Relaxed crystal structures

LiPd6Pb (P63/mmc), relaxed in r2SCAN:
{"group": "P6_3/mmc", "cell": {"a": 5.647, "c": 9.146}, "sites": [["Li", "2a", 0, 0, 0], ["Pd", "6g", 0.5, 0, 0], ["Pd", "6h", 0.8343, 0.6686, 0.25], ["Pb", "2c", "1/3", "2/3", 0.25]]}

NaPd3 (P63/mmc), relaxed in r2SCAN:
{"group": "P6_3/mmc", "cell": {"a": 5.628, "c": 9.159}, "sites": [["Na", "2a", 0, 0, 0], ["Pd", "6g", 0.5, 0, 0], ["Pd", "6h", 0.83, 0.66, 0.25], ["Na", "2c", "1/3", "2/3", 0.25]]}

CaPd3 (P63/mmc), relaxed in r2SCAN:
{"group": "P6_3/mmc", "cell": {"a": 5.835, "c": 9.36}, "sites": [["Ca", "2a", 0, 0, 0], ["Pd", "6g", 0.5, 0, 0], ["Pd", "6h", 0.8258, 0.6516, 0.25], ["Ca", "2c", "1/3", "2/3", 0.25]]}

CaPd7 (P63/mmc), relaxed in r2SCAN:
{"group": "P6_3/mmc", "cell": {"a": 5.634, "c": 9.199}, "sites": [["Pd", "2a", 0, 0, 0], ["Pd", "6g", 0.5, 0, 0], ["Pd", "6h", 0.8338, 0.6676, 0.25], ["Ca", "2c", "1/3", "2/3", 0.25]]}

CaPd6Ag (P63/mmc), relaxed in r2SCAN:
{"group": "P6_3/mmc", "cell": {"a": 5.68, "c": 9.246}, "sites": [["Ag", "2a", 0, 0, 0], ["Pd", "6g", 0.5, 0, 0], ["Pd", "6h", 0.8324, 0.6648, 0.25], ["Ca", "2c", "1/3", "2/3", 0.25]]}

CaRhPd6 (P63/mmc), relaxed in r2SCAN:
{"group": "P6_3/mmc", "cell": {"a": 5.616, "c": 9.167}, "sites": [["Rh", "2a", 0, 0, 0], ["Pd", "6g", 0.5, 0, 0], ["Pd", "6h", 0.8351, 0.6702, 0.25], ["Ca", "2c", "1/3", "2/3", 0.25]]}

NaCaPd6 (P63/mmc), relaxed in r2SCAN:
{"group": "P6_3/mmc", "cell": {"a": 5.736, "c": 9.267}, "sites": [["Na", "2a", 0, 0, 0], ["Pd", "6g", 0.5, 0, 0], ["Pd", "6h", 0.8298, 0.6596, 0.25], ["Ca", "2c", "1/3", "2/3", 0.25]]}

NaPd7 (P63/mmc), relaxed in r2SCAN:
{"group": "P6_3/mmc", "cell": {"a": 5.557, "c": 9.084}, "sites": [["Pd", "2a", 0, 0, 0], ["Pd", "6g", 0.5, 0, 0], ["Pd", "6h", 0.8335, 0.667, 0.25], ["Na", "2c", "1/3", "2/3", 0.25]]}

Pd3Ag (P63/mmc), relaxed in r2SCAN:
{"group": "P6_3/mmc", "cell": {"a": 5.58, "c": 9.169}, "sites": [["Ag", "2a", 0, 0, 0], ["Pd", "6g", 0.5, 0, 0], ["Pd", "6h", 0.8316, 0.6632, 0.25], ["Ag", "2c", "1/3", "2/3", 0.25]]}

NaPd7 (P63/mmc), relaxed in BEEF-vdW:
{"group": "P6_3/mmc", "cell": {"a": 5.678, "c": 9.272}, "sites": [["Pd", "2a", 0, 0, 0], ["Pd", "6g", 0.5, 0, 0], ["Pd", "6h", 0.8335, 0.667, 0.25], ["Na", "2c", "1/3", "2/3", 0.25]]}

RuPd7 (P63/mmc), relaxed in r2SCAN:
{"group": "P6_3/mmc", "cell": {"a": 5.546, "c": 9.019}, "sites": [["Ru", "2a", 0, 0, 0], ["Pd", "6g", 0.5, 0, 0], ["Pd", "6h", 0.834, 0.668, 0.25], ["Pd", "2c", "1/3", "2/3", 0.25]]}

LaPd7 (P63/mmc), relaxed in r2SCAN:
{"group": "P6_3/mmc", "cell": {"a": 5.732, "c": 9.338}, "sites": [["Pd", "2a", 0, 0, 0], ["Pd", "6g", 0.5, 0, 0], ["Pd", "6h", 0.8341, 0.6682, 0.25], ["La", "2c", "1/3", "2/3", 0.25]]}

SrPd7 (P63/mmc), relaxed in r2SCAN:
{"group": "P6_3/mmc", "cell": {"a": 5.712, "c": 9.322}, "sites": [["Pd", "2a", 0, 0, 0], ["Pd", "6g", 0.5, 0, 0], ["Pd", "6h", 0.8338, 0.6676, 0.25], ["Sr", "2c", "1/3", "2/3", 0.25]]}

Sr2Pd14C (P3m1), no spin, relaxed in r2SCAN:
{"group": "P3m1", "cell": {"a": 5.762, "c": 9.422}, "sites": [["Pd", "1a", 0, 0, 0], ["Pd", "1a", 0, 0, 0.4915], ["Sr", "1b", "1/3", "2/3", 0.2439], ["Sr", "1c", "2/3", "1/3", 0.7548], ["Pd", "3d", 0.501, 0.499, 0.0014], ["Pd", "3d", 0.5017, 0.4983, 0.4964], ["Pd", "3d", 0.8338, 0.1662, 0.2494], ["Pd", "3d", 0.1656, 0.8344, 0.7511], ["C", "1b", "1/3", "2/3", 0.6235]]}

NaPd6Ag (P63/mmc), relaxed in r2SCAN:
{"group": "P6_3/mmc", "cell": {"a": 5.591, "c": 9.147}, "sites": [["Ag", "2a", 0, 0, 0], ["Pd", "6g", 0.5, 0, 0], ["Pd", "6h", 0.8318, 0.6636, 0.25], ["Na", "2c", "1/3", "2/3", 0.25]]}
